Relaxed crystal structures

InGa3Sb4 (P-43m), relaxed in r2SCAN+rVV10:
{"group": "P-43m", "cell": {"a": 6.051}, "sites": [["In", "1a", 0, 0, 0], ["Ga", "3d", 0.5, 0, 0], ["Sb", "4e", 0.2818, 0.2818, 0.2818]]}

InGa3Sb4 (I-42m), relaxed in r2SCAN+rVV10:
{"group": "I-42m", "cell": {"a": 6.209, "c": 12.403}, "sites": [["In", "2a", 0, 0, 0], ["Ga", "2b", 0, 0, 0.5], ["Ga", "4d", 0, 0.5, 0.25], ["Sb", "8i", 0.2613, 0.2613, 0.1293]]}

InGa3Sb4 (C2), relaxed in r2SCAN+rVV10:
{"group": "C2", "cell": {"a": 13.873, "b": 6.214, "c": 12.402, "beta": 116.59}, "sites": [["In", "4c", 0.1272, 0.75, 0.1907], ["Ga", "4c", 0.8728, 0.2493, 0.0631], ["Ga", "4c", 0.3774, 0.2505, 0.316], ["Ga", "4c", 0.1232, 0.2519, 0.4382], ["Sb", "2a", 0, 0.0227, 0], ["Sb", "4c", 0.2561, 0.4855, 0.1239], ["Sb", "4c", 0.9938, 0.4891, 0.2522], ["Sb", "4c", 0.2558, 0.0155, 0.3852], ["Sb", "2b", 0, 0.0026, 0.5]]}

InGa3Sb4 (C2), relaxed in r2SCAN+rVV10:
{"group": "C2", "cell": {"a": 13.868, "b": 6.212, "c": 24.821, "beta": 116.61}, "sites": [["In", "4c", 0.127, 0.75, 0.094], ["In", "4c", 0.1245, 0.7513, 0.3451], ["Ga", "4c", 0.8747, 0.25, 0.0339], ["Ga", "4c", 0.3747, 0.2502, 0.1575], ["Ga", "4c", 0.125, 0.2512, 0.2194], ["Ga", "4c", 0.8747, 0.2503, 0.2818], ["Ga", "4c", 0.377, 0.2513, 0.407], ["Ga", "4c", 0.1248, 0.2524, 0.4712], ["Sb", "2a", 0, 0.0268, 0], ["Sb", "4c", 0.2545, 0.4825, 0.0607], ["Sb", "4c", 0.9959, 0.4941, 0.1276], ["Sb", "4c", 0.2544, 0.0106, 0.1924], ["Sb", "4c", 0.9954, 0.0122, 0.2468], ["Sb", "4c", 0.2546, 0.491, 0.3119], ["Sb", "4c", 0.9954, 0.4851, 0.3775], ["Sb", "4c", 0.2541, 0.019, 0.4415], ["Sb", "2b", 0, 0.0001, 0.5]]}

InGa3Sb4 (P-421m), relaxed in r2SCAN+rVV10:
{"group": "P-42_1m", "cell": {"a": 12.408, "c": 6.209}, "sites": [["In", "4e", 0.1266, 0.6266, 0.7496], ["Ga", "4e", 0.3727, 0.8727, 0.7512], ["Ga", "8f", 0.1232, 0.123, 0.7493], ["Sb", "2a", 0, 0, 0], ["Sb", "2c", 0, 0.5, 0.0242], ["Sb", "4e", 0.2554, 0.7554, 0.0171], ["Sb", "8f", 0.2558, 0.494, 0.4883]]}

InGa3Sb4 (I-43m), relaxed in r2SCAN+rVV10:
{"group": "I-43m", "cell": {"a": 12.414}, "sites": [["In", "8c", 0.129, 0.129, 0.129], ["Ga", "24g", 0.3746, 0.3746, 0.1206], ["Sb", "2a", 0, 0, 0], ["Sb", "6b", 0, 0.5, 0.5], ["Sb", "24g", 0.2556, 0.2556, -0.0088]]}
